Relaxed structures from a DFT study of Al on Zn's site in ZnS (F-43m)

They can include metastable forms and reference structures, such as a clean host or a free molecule. Learned potentials proposed many of the starting structures, and made any amorphous part.

A periodic cell (1 Al, 128 S and 127 Zn atoms, charge +1), relaxed in DD-r2SCAN (18.4% exact exchange):
256
Lattice="-10.7866 10.7866 10.7866 10.7866 -10.7866 10.7866 10.7866 10.7866 -10.7866" pbc="T T T"
S 9.475 9.476 -9.476
Zn 10.819 8.07 -8.07
Zn 8.069 10.82 -8.07
S 9.437 6.753 -6.753
S 6.752 9.438 -6.753
Zn 5.395 5.395 -5.395
Zn 10.786 5.394 -5.394
Zn 8.091 8.091 -5.387
Zn 5.394 10.787 -5.394
S 4.044 4.045 -4.045
S 9.436 4.049 -4.049
S 14.833 4.044 -4.044
S 6.742 6.743 -4.047
S 12.133 6.741 -4.045
S 4.048 9.437 -4.049
S 9.437 9.437 -4.04
S 6.741 12.133 -4.045
S 4.044 14.834 -4.044
Zn 5.405 2.704 -2.704
Zn 10.785 2.699 -2.699
Zn 16.173 2.695 -2.695
Zn 2.704 5.405 -2.704
Zn 8.091 5.395 -2.696
Zn 13.482 5.392 -2.695
Zn 5.394 8.091 -2.696
Zn 10.787 8.088 -2.69
Zn 2.699 10.786 -2.699
Zn 8.088 10.788 -2.69
Zn 5.391 13.483 -2.695
Zn 2.695 16.173 -2.695
S 4.052 1.347 -1.346
S 9.439 1.35 -1.35
S 14.826 1.349 -1.349
S 6.741 4.045 -1.346
S 12.133 4.046 -1.35
S 1.346 4.052 -1.347
S 4.045 6.742 -1.346
S 9.437 6.741 -1.347
S 1.349 9.44 -1.35
S 6.74 9.437 -1.347
S 4.045 12.134 -1.35
S 1.349 14.827 -1.349
Al 0 0 0
Zn 5.415 0 0
Zn 10.786 0 0
Zn 16.158 0 0
Zn 2.716 2.717 -0.033
Zn 8.096 2.699 -0.001
Zn 13.476 2.699 0.001
Zn 0 5.415 0
Zn 5.392 5.392 0
Zn 10.786 5.393 0
Zn 2.698 8.097 -0.001
Zn 8.087 8.087 0.001
Zn 0 10.787 0
Zn 5.393 10.787 0
Zn 2.698 13.477 0.001
Zn 0 16.158 0
S 4.052 -1.347 1.347
S 9.439 -1.349 1.35
S 14.826 -1.349 1.349
S 1.31 1.311 1.311
S 6.746 1.349 1.349
S 12.133 1.35 1.35
S 17.52 1.347 1.347
S 4.033 4.034 1.349
S 9.439 4.046 1.35
S 14.831 4.045 1.346
S -1.347 4.052 1.347
S 1.349 6.746 1.349
S 12.136 6.741 1.347
S -1.35 9.44 1.349
S 4.045 9.44 1.35
S 9.437 9.437 1.347
S 1.349 12.134 1.35
S 6.74 12.136 1.347
S -1.35 14.827 1.349
S 4.045 14.831 1.346
S 1.346 17.521 1.347
S 6.737 6.738 1.35
Zn 5.405 -2.704 2.704
Zn 10.785 -2.699 2.699
Zn 16.173 -2.695 2.695
Zn 2.716 -0.033 2.717
Zn 8.096 -0.001 2.699
Zn 13.476 0.001 2.699
Zn -0.034 2.717 2.717
Zn 5.399 2.695 2.695
Zn 10.787 2.699 2.699
Zn 16.167 2.704 2.704
Zn -2.705 5.405 2.704
Zn 2.695 5.4 2.695
Zn 8.09 5.392 2.695
Zn 13.481 5.395 2.696
Zn -0.002 8.097 2.699
Zn 5.391 8.09 2.695
Zn 10.785 8.088 2.69
Zn -2.7 10.786 2.699
Zn 2.699 10.788 2.699
Zn 8.088 10.786 2.69
Zn 0 13.477 2.699
Zn 5.395 13.482 2.696
Zn -2.696 16.173 2.695
Zn 2.704 16.168 2.704
S 4.044 -4.045 4.045
S 9.436 -4.049 4.049
S 14.833 -4.044 4.044
S 6.741 -1.346 4.045
S 12.133 -1.35 4.046
S 4.033 1.349 4.034
S 9.439 1.35 4.046
S 14.831 1.346 4.045
S -4.045 4.045 4.045
S 1.348 4.034 4.034
S 6.739 4.044 4.044
S 12.136 4.049 4.049
S -1.347 6.742 4.045
S 4.044 6.74 4.044
S 9.44 6.741 4.045
S -4.049 9.437 4.049
S 1.349 9.44 4.046
S 6.741 9.44 4.045
S -1.35 12.134 4.046
S 4.048 12.137 4.049
S -4.044 14.834 4.044
S 1.346 14.831 4.045
S 1.346 -1.347 4.052
S -1.347 1.347 4.052
Zn 5.395 -5.395 5.395
Zn 10.786 -5.394 5.395
Zn 2.704 -2.704 5.405
Zn 8.091 -2.696 5.395
Zn 13.482 -2.695 5.392
Zn -0.001 0 5.415
Zn 5.392 0 5.392
Zn 10.786 0 5.393
Zn -2.705 2.704 5.405
Zn 2.695 2.695 5.4
Zn 8.09 2.695 5.392
Zn 13.482 2.696 5.395
Zn -5.396 5.395 5.395
Zn -0.001 5.392 5.392
Zn 5.391 5.391 5.391
Zn 10.786 5.395 5.394
Zn -2.697 8.091 5.395
Zn 2.695 8.09 5.392
Zn 8.082 8.082 5.381
Zn -5.395 10.787 5.394
Zn -0.001 10.787 5.393
Zn 5.394 10.786 5.394
Zn -2.696 13.483 5.392
Zn 2.696 13.482 5.395
S 6.742 -4.047 6.743
S 12.133 -4.045 6.741
S 4.045 -1.346 6.742
S 9.436 -1.347 6.741
S 1.349 1.349 6.746
S 12.136 1.347 6.741
S 6.737 1.35 6.738
S -1.347 4.045 6.742
S 4.043 4.044 6.74
S 9.44 4.045 6.741
S -4.047 6.743 6.743
S 1.35 6.738 6.738
S 6.741 6.742 6.742
S -1.347 9.437 6.741
S 4.044 9.44 6.741
S 9.44 9.44 6.734
S -4.045 12.133 6.741
S 1.346 12.136 6.741
S 9.437 -6.753 6.753
S 12.135 6.753 6.753
S -6.753 9.438 6.753
S 6.752 12.135 6.753
Zn 10.819 -8.07 8.07
Zn 8.091 -5.387 8.092
Zn 5.394 -2.696 8.091
Zn 10.787 -2.69 8.088
Zn 2.698 -0.001 8.097
Zn 8.087 0.001 8.087
Zn -0.001 2.699 8.097
Zn 5.391 2.695 8.09
Zn 10.785 2.69 8.088
Zn -2.697 5.395 8.091
Zn 2.695 5.392 8.09
Zn 8.082 5.381 8.082
Zn -5.387 8.092 8.091
Zn 0 8.087 8.087
Zn 5.381 8.082 8.082
Zn 10.753 8.07 8.07
Zn -8.07 10.82 8.07
Zn -2.691 10.788 8.088
Zn 2.689 10.786 8.088
Zn 8.069 10.753 8.07
S 6.752 -6.753 9.438
S 4.048 -4.049 9.437
S 9.437 -4.04 9.437
S 1.349 -1.349 9.44
S 6.74 -1.347 9.437
S -1.35 1.35 9.44
S 4.045 1.35 9.44
S 9.437 1.347 9.437
S -4.049 4.049 9.437
S 1.349 4.046 9.44
S 6.741 4.045 9.44
S -1.347 6.741 9.437
S 4.044 6.741 9.44
S 9.44 6.734 9.44
S -6.753 6.753 9.438
S -4.041 9.437 9.437
S 1.346 9.437 9.437
S 6.734 9.44 9.44
S 9.475 -9.476 9.476
S -9.476 9.476 9.476
Zn 8.069 -8.07 10.82
Zn 5.394 -5.394 10.787
Zn 2.699 -2.699 10.786
Zn 8.088 -2.69 10.788
Zn -0.001 0 10.787
Zn 5.393 0 10.787
Zn -2.7 2.699 10.786
Zn 2.699 2.699 10.787
Zn 8.088 2.69 10.786
Zn -5.395 5.394 10.787
Zn -0.001 5.393 10.787
Zn 5.394 5.394 10.786
Zn -8.07 8.07 10.82
Zn -2.69 8.088 10.788
Zn 2.689 8.088 10.786
Zn 8.069 8.07 10.753
S 6.741 -4.045 12.133
S 4.045 -1.35 12.134
S 1.349 1.35 12.133
S 6.74 1.347 12.136
S -1.35 4.046 12.133
S 4.048 4.049 12.137
S -4.045 6.741 12.133
S 1.346 6.741 12.136
S 6.752 6.753 12.135
Zn 5.391 -2.695 13.483
Zn 2.698 0.001 13.477
Zn 0 2.699 13.477
Zn 5.394 2.696 13.482
Zn -2.696 5.392 13.483
Zn 2.696 5.395 13.482
S 4.044 -4.044 14.833
S 1.349 -1.349 14.827
S -1.35 1.349 14.827
S 4.045 1.347 14.831
S -4.044 4.044 14.834
S 1.346 4.045 14.831
Zn 2.695 -2.695 16.173
Zn -0.001 0 16.158
Zn -2.696 2.695 16.173
Zn 2.704 2.704 16.168
S 1.346 1.347 17.521

The perfect supercell (128 S and 128 Zn atoms), relaxed in r2SCAN:
256
Lattice="-10.7804 10.7804 10.7804 10.7804 -10.7804 10.7804 10.7804 10.7804 -10.7804" pbc="T T T"
S 9.432 9.433 -9.433
Zn 10.78 8.085 -8.085
Zn 8.085 10.78 -8.085
S 9.432 6.738 -6.738
S 6.737 9.433 -6.738
Zn 5.39 5.39 -5.39
Zn 10.78 5.39 -5.39
Zn 8.085 8.085 -5.39
Zn 5.39 10.78 -5.39
S 4.042 4.043 -4.042
S 9.432 4.043 -4.042
S 14.823 4.043 -4.042
S 6.737 6.738 -4.042
S 12.127 6.738 -4.042
S 4.042 9.433 -4.042
S 9.432 9.433 -4.042
S 6.737 12.128 -4.042
S 4.042 14.823 -4.042
Zn 5.39 2.695 -2.695
Zn 10.78 2.695 -2.695
Zn 16.17 2.695 -2.695
Zn 2.695 5.39 -2.695
Zn 8.085 5.39 -2.695
Zn 13.475 5.39 -2.695
Zn 5.39 8.085 -2.695
Zn 10.78 8.085 -2.695
Zn 2.695 10.78 -2.695
Zn 8.085 10.78 -2.695
Zn 5.39 13.476 -2.695
Zn 2.694 16.171 -2.695
S 4.042 1.348 -1.347
S 9.432 1.348 -1.347
S 14.823 1.348 -1.347
S 1.347 4.043 -1.347
S 6.737 4.043 -1.347
S 12.127 4.043 -1.347
S 4.042 6.738 -1.347
S 9.432 6.738 -1.347
S 1.347 9.433 -1.347
S 6.737 9.433 -1.347
S 4.042 12.128 -1.347
S 1.347 14.823 -1.347
Zn -0.001 0 0
Zn 5.39 0 0
Zn 10.78 0 0
Zn 16.17 0 0
Zn 2.695 2.695 0
Zn 8.085 2.695 0
Zn 13.475 2.695 0
Zn -0.001 5.39 0
Zn 5.39 5.39 0
Zn 10.78 5.39 0
Zn 2.695 8.085 0
Zn 8.085 8.085 0
Zn -0.001 10.78 0
Zn 5.39 10.78 0
Zn 2.695 13.476 0
Zn -0.001 16.171 0
S 4.042 -1.348 1.348
S 9.432 -1.348 1.348
S 14.823 -1.348 1.348
S 1.347 1.348 1.348
S 6.737 1.348 1.348
S 12.127 1.348 1.348
S 17.518 1.348 1.348
S -1.348 4.043 1.348
S 4.042 4.043 1.348
S 9.432 4.043 1.348
S 14.823 4.043 1.348
S 1.347 6.738 1.348
S 6.737 6.738 1.348
S 12.127 6.738 1.348
S -1.348 9.433 1.348
S 4.042 9.433 1.348
S 9.432 9.433 1.348
S 1.347 12.128 1.348
S 6.737 12.128 1.348
S -1.348 14.823 1.348
S 4.042 14.823 1.348
S 1.347 17.518 1.348
Zn 5.39 -2.695 2.695
Zn 10.78 -2.695 2.695
Zn 16.17 -2.695 2.695
Zn 2.695 0 2.695
Zn 8.085 0 2.695
Zn 13.475 0 2.695
Zn -0.001 2.695 2.695
Zn 5.39 2.695 2.695
Zn 10.78 2.695 2.695
Zn 16.17 2.695 2.695
Zn -2.696 5.39 2.695
Zn 2.695 5.39 2.695
Zn 8.085 5.39 2.695
Zn 13.475 5.39 2.695
Zn -0.001 8.085 2.695
Zn 5.39 8.085 2.695
Zn 10.78 8.085 2.695
Zn -2.696 10.78 2.695
Zn 2.695 10.78 2.695
Zn 8.085 10.78 2.695
Zn -0.001 13.476 2.695
Zn 5.39 13.476 2.695
Zn -2.696 16.171 2.695
Zn 2.695 16.171 2.695
S 4.042 -4.043 4.043
S 9.432 -4.043 4.043
S 14.823 -4.043 4.043
S 1.347 -1.348 4.043
S 6.737 -1.348 4.043
S 12.127 -1.348 4.043
S -1.348 1.348 4.043
S 4.042 1.348 4.043
S 9.432 1.348 4.043
S 14.823 1.348 4.043
S -4.043 4.043 4.043
S 1.347 4.043 4.043
S 6.737 4.043 4.043
S 12.127 4.043 4.043
S -1.348 6.738 4.043
S 4.042 6.738 4.043
S 9.432 6.738 4.043
S -4.043 9.433 4.043
S 1.347 9.433 4.043
S 6.737 9.433 4.043
S -1.348 12.128 4.043
S 4.042 12.128 4.043
S -4.043 14.823 4.043
S 1.347 14.823 4.043
Zn 5.39 -5.39 5.39
Zn 10.78 -5.39 5.39
Zn 2.695 -2.695 5.391
Zn 8.085 -2.695 5.39
Zn 13.475 -2.695 5.39
Zn -0.001 0 5.39
Zn 5.39 0 5.39
Zn 10.78 0 5.39
Zn -2.696 2.695 5.39
Zn 2.695 2.695 5.39
Zn 8.085 2.695 5.39
Zn 13.475 2.695 5.39
Zn -5.391 5.39 5.39
Zn -0.001 5.39 5.39
Zn 5.39 5.39 5.39
Zn 10.78 5.39 5.39
Zn -2.696 8.085 5.39
Zn 2.695 8.085 5.39
Zn 8.085 8.085 5.39
Zn -5.391 10.78 5.39
Zn -0.001 10.78 5.39
Zn 5.39 10.78 5.391
Zn -2.696 13.476 5.39
Zn 2.694 13.476 5.391
S 9.432 -6.738 6.738
S 6.737 -4.043 6.738
S 12.127 -4.043 6.738
S 4.042 -1.348 6.738
S 9.432 -1.348 6.738
S 1.347 1.348 6.738
S 6.737 1.348 6.738
S 12.127 1.348 6.738
S -1.348 4.043 6.738
S 4.042 4.043 6.738
S 9.432 4.043 6.738
S -4.043 6.738 6.738
S 1.347 6.738 6.738
S 6.737 6.738 6.738
S 12.127 6.738 6.738
S -6.738 9.433 6.738
S -1.348 9.433 6.738
S 4.042 9.433 6.738
S 9.432 9.433 6.738
S -4.043 12.128 6.738
S 1.347 12.128 6.738
S 6.737 12.128 6.738
Zn 10.78 -8.085 8.086
Zn 8.085 -5.39 8.086
Zn 5.39 -2.695 8.086
Zn 10.78 -2.695 8.086
Zn 2.695 0 8.086
Zn 8.085 0 8.086
Zn -0.001 2.695 8.086
Zn 5.39 2.695 8.086
Zn 10.78 2.695 8.086
Zn -2.696 5.39 8.086
Zn 2.695 5.39 8.086
Zn 8.085 5.39 8.086
Zn -5.391 8.085 8.086
Zn -0.001 8.085 8.086
Zn 5.39 8.085 8.086
Zn 10.78 8.085 8.086
Zn -8.086 10.78 8.086
Zn -2.696 10.78 8.086
Zn 2.695 10.78 8.086
Zn 8.085 10.78 8.086
S 9.432 -9.433 9.433
S 6.737 -6.738 9.433
S 4.042 -4.043 9.433
S 9.432 -4.043 9.433
S 1.347 -1.348 9.433
S 6.737 -1.348 9.433
S -1.348 1.348 9.433
S 4.042 1.348 9.433
S 9.432 1.348 9.433
S -4.043 4.043 9.433
S 1.347 4.043 9.433
S 6.737 4.043 9.433
S -6.738 6.738 9.433
S -1.348 6.738 9.433
S 4.042 6.738 9.433
S 9.432 6.738 9.433
S -9.433 9.433 9.433
S -4.043 9.433 9.433
S 1.347 9.433 9.433
S 6.737 9.433 9.433
Zn 8.085 -8.085 10.781
Zn 5.39 -5.39 10.781
Zn 2.694 -2.695 10.781
Zn 8.085 -2.695 10.781
Zn -0.001 0 10.781
Zn 5.39 0 10.781
Zn -2.696 2.695 10.781
Zn 2.695 2.695 10.781
Zn 8.085 2.695 10.781
Zn -5.391 5.39 10.781
Zn -0.001 5.39 10.781
Zn 5.39 5.39 10.781
Zn -8.086 8.085 10.781
Zn -2.696 8.085 10.781
Zn 2.695 8.085 10.781
Zn 8.085 8.085 10.781
S 6.737 -4.043 12.128
S 4.042 -1.348 12.128
S 1.347 1.348 12.128
S 6.737 1.348 12.128
S -1.348 4.043 12.128
S 4.042 4.043 12.128
S -4.043 6.738 12.128
S 1.347 6.738 12.128
S 6.737 6.738 12.128
Zn 5.39 -2.695 13.476
Zn 2.695 0 13.476
Zn -0.001 2.695 13.476
Zn 5.39 2.695 13.476
Zn -2.696 5.39 13.476
Zn 2.695 5.39 13.476
S 4.042 -4.043 14.823
S 1.347 -1.348 14.823
S -1.348 1.348 14.823
S 4.042 1.348 14.823
S -4.043 4.043 14.823
S 1.347 4.043 14.823
Zn 2.695 -2.695 16.171
Zn -0.001 0 16.171
Zn -2.696 2.695 16.171
Zn 2.695 2.695 16.171
S 1.347 1.348 17.518

A periodic cell (1 Al, 128 S and 127 Zn atoms, charge +1), relaxed in r2SCAN:
256
Lattice="-10.7804 10.7804 10.7804 10.7804 -10.7804 10.7804 10.7804 10.7804 -10.7804" pbc="T T T"
S 9.465 9.466 -9.466
Zn 10.813 8.064 -8.064
Zn 8.064 10.814 -8.064
S 9.432 6.748 -6.748
S 6.747 9.432 -6.748
Zn 5.392 5.392 -5.392
Zn 10.781 5.391 -5.391
Zn 8.086 8.087 -5.383
Zn 5.391 10.781 -5.391
S 4.042 4.043 -4.043
S 9.431 4.046 -4.046
S 14.824 4.042 -4.042
S 6.738 6.739 -4.044
S 12.126 6.737 -4.042
S 4.046 9.432 -4.046
S 9.431 9.432 -4.038
S 6.737 12.126 -4.042
S 4.041 14.825 -4.042
Zn 5.402 2.703 -2.703
Zn 10.779 2.698 -2.698
Zn 16.163 2.694 -2.694
Zn 2.702 5.403 -2.703
Zn 8.086 5.392 -2.695
Zn 13.475 5.389 -2.694
Zn 5.391 8.087 -2.695
Zn 10.781 8.083 -2.688
Zn 2.697 10.78 -2.698
Zn 8.083 10.782 -2.688
Zn 5.388 13.475 -2.694
Zn 2.693 16.164 -2.694
S 4.05 1.346 -1.346
S 9.434 1.349 -1.349
S 14.817 1.349 -1.348
S 6.738 4.043 -1.346
S 12.126 4.043 -1.349
S 1.346 4.051 -1.346
S 4.043 6.739 -1.346
S 9.431 6.737 -1.346
S 1.348 9.435 -1.349
S 6.737 9.432 -1.346
S 4.043 12.127 -1.349
S 1.348 14.818 -1.349
Al 0 0 0
Zn 5.412 0 0
Zn 10.78 0 0
Zn 16.148 0 0
Zn 2.716 2.716 -0.033
Zn 8.092 2.697 -0.001
Zn 13.468 2.697 0.001
Zn -0.001 5.412 0
Zn 5.389 5.39 -0.001
Zn 10.78 5.39 0
Zn 2.696 8.092 -0.001
Zn 8.082 8.083 0.001
Zn 0 10.781 0
Zn 5.39 10.781 0
Zn 2.697 13.469 0.001
Zn -0.001 16.149 0
S 4.05 -1.346 1.346
S 9.434 -1.349 1.349
S 14.817 -1.348 1.349
S 1.314 1.315 1.315
S 6.742 1.349 1.349
S 12.126 1.349 1.349
S 17.509 1.346 1.346
S 4.032 4.033 1.348
S 9.434 4.043 1.349
S 14.822 4.043 1.346
S -1.347 4.051 1.346
S 1.348 6.743 1.349
S 6.734 6.734 1.349
S 12.129 6.737 1.346
S -1.349 9.435 1.349
S 4.043 9.434 1.349
S 9.431 9.432 1.346
S 1.348 12.126 1.349
S 6.737 12.129 1.346
S -1.349 14.818 1.349
S 4.043 14.823 1.346
S 1.346 17.51 1.346
Zn 5.402 -2.703 2.703
Zn 10.779 -2.698 2.698
Zn 16.163 -2.694 2.694
Zn 2.716 -0.033 2.716
Zn 8.092 -0.001 2.697
Zn 13.468 0.001 2.697
Zn -0.034 2.716 2.716
Zn 5.397 2.694 2.693
Zn 10.781 2.698 2.698
Zn 16.158 2.703 2.703
Zn -2.704 5.403 2.703
Zn 2.693 5.397 2.694
Zn 8.085 5.389 2.694
Zn 13.473 5.392 2.695
Zn -0.002 8.092 2.697
Zn 5.388 8.086 2.694
Zn 10.779 8.083 2.688
Zn -2.698 10.78 2.698
Zn 2.697 10.781 2.698
Zn 8.083 10.779 2.688
Zn 0.001 13.469 2.697
Zn 5.391 13.474 2.695
Zn -2.694 16.164 2.694
Zn 2.702 16.158 2.703
S 4.042 -4.043 4.043
S 9.431 -4.046 4.046
S 14.824 -4.042 4.042
S 6.738 -1.346 4.043
S 12.126 -1.349 4.043
S 4.032 1.348 4.033
S 9.434 1.349 4.043
S 14.822 1.346 4.043
S -4.043 4.043 4.043
S 1.348 4.033 4.033
S 6.735 4.042 4.042
S 12.129 4.046 4.046
S -1.346 6.739 4.043
S 4.041 6.736 4.042
S 9.434 6.737 4.042
S -4.047 9.432 4.046
S 1.348 9.434 4.043
S 6.737 9.435 4.042
S -1.349 12.127 4.043
S 4.046 12.13 4.046
S -4.042 14.825 4.042
S 1.345 14.823 4.043
S 1.346 -1.346 4.051
S -1.347 1.346 4.051
Zn 5.392 -5.392 5.392
Zn 10.781 -5.391 5.391
Zn 2.703 -2.703 5.403
Zn 8.086 -2.695 5.392
Zn 13.475 -2.693 5.388
Zn -0.001 0 5.412
Zn 5.389 -0.001 5.389
Zn 10.78 0 5.39
Zn -2.704 2.703 5.403
Zn 2.693 2.694 5.397
Zn 8.085 2.694 5.389
Zn 13.473 2.695 5.392
Zn -5.393 5.392 5.392
Zn -0.001 5.39 5.389
Zn 5.387 5.388 5.388
Zn 10.779 5.391 5.391
Zn -2.695 8.087 5.392
Zn 2.693 8.086 5.388
Zn 8.077 8.078 5.378
Zn -5.392 10.781 5.391
Zn -0.001 10.781 5.39
Zn 5.39 10.78 5.391
Zn -2.694 13.475 5.388
Zn 2.694 13.474 5.392
S 9.432 -6.748 6.748
S 6.738 -4.044 6.739
S 12.126 -4.042 6.737
S 4.043 -1.346 6.738
S 9.431 -1.346 6.737
S 1.348 1.349 6.743
S 6.734 1.349 6.734
S 12.129 1.346 6.737
S -1.346 4.043 6.738
S 4.041 4.042 6.736
S 9.434 4.042 6.737
S -4.045 6.739 6.739
S 1.348 6.734 6.734
S 6.737 6.738 6.738
S 12.128 6.748 6.748
S -6.748 9.432 6.748
S -1.347 9.432 6.737
S 4.041 9.435 6.737
S 9.434 9.434 6.73
S -4.043 12.126 6.737
S 1.346 12.129 6.737
S 6.747 12.129 6.748
Zn 10.813 -8.064 8.064
Zn 8.086 -5.383 8.087
Zn 5.391 -2.695 8.087
Zn 10.781 -2.688 8.083
Zn 2.697 -0.001 8.092
Zn 8.082 0.001 8.083
Zn -0.002 2.697 8.092
Zn 5.388 2.694 8.086
Zn 10.779 2.688 8.083
Zn -2.696 5.392 8.087
Zn 2.693 5.389 8.086
Zn 8.077 5.378 8.078
Zn -5.384 8.087 8.087
Zn 0 8.083 8.083
Zn 5.377 8.078 8.078
Zn 10.747 8.064 8.064
Zn 8.064 10.747 8.064
Zn -8.065 10.814 8.064
Zn -2.689 10.782 8.083
Zn 2.688 10.779 8.083
S 6.747 -6.748 9.432
S 4.046 -4.046 9.432
S 9.431 -4.038 9.432
S 1.348 -1.349 9.435
S 6.736 -1.346 9.432
S -1.349 1.349 9.435
S 4.043 1.349 9.434
S 9.431 1.346 9.432
S -4.047 4.046 9.431
S 1.348 4.043 9.434
S 6.737 4.042 9.435
S -6.748 6.748 9.432
S -1.347 6.737 9.432
S 4.041 6.737 9.435
S 9.434 6.73 9.434
S -4.038 9.432 9.432
S 1.345 9.432 9.432
S 6.729 9.434 9.434
S 9.466 -9.466 9.466
S -9.466 9.466 9.466
Zn 8.064 8.064 10.747
Zn 8.064 -8.064 10.814
Zn 5.39 -5.391 10.781
Zn 2.697 -2.698 10.78
Zn 8.083 -2.688 10.782
Zn -0.001 0 10.78
Zn 5.39 0 10.78
Zn -2.698 2.698 10.78
Zn 2.697 2.698 10.781
Zn 8.083 2.688 10.779
Zn -5.392 5.391 10.781
Zn -0.001 5.39 10.78
Zn 5.39 5.391 10.78
Zn -8.065 8.064 10.814
Zn -2.689 8.084 10.782
Zn 2.688 8.084 10.779
S 6.737 -4.042 12.126
S 4.043 -1.349 12.127
S 1.348 1.349 12.126
S 6.736 1.346 12.129
S -1.349 4.043 12.127
S 4.046 4.046 12.129
S -4.042 6.737 12.126
S 1.346 6.737 12.129
S 6.747 6.748 12.129
Zn 5.388 -2.693 13.475
Zn 2.696 0.001 13.469
Zn 0.001 2.697 13.469
Zn 5.391 2.695 13.474
Zn -2.694 5.388 13.475
Zn 2.694 5.392 13.474
S 4.041 -4.042 14.825
S 1.348 -1.348 14.818
S -1.349 1.349 14.818
S 4.043 1.346 14.822
S -4.042 4.042 14.825
S 1.345 4.043 14.823
Zn -0.001 0 16.149
Zn 2.693 -2.693 16.164
Zn -2.694 2.694 16.164
Zn 2.702 2.703 16.158
S 1.346 1.346 17.51
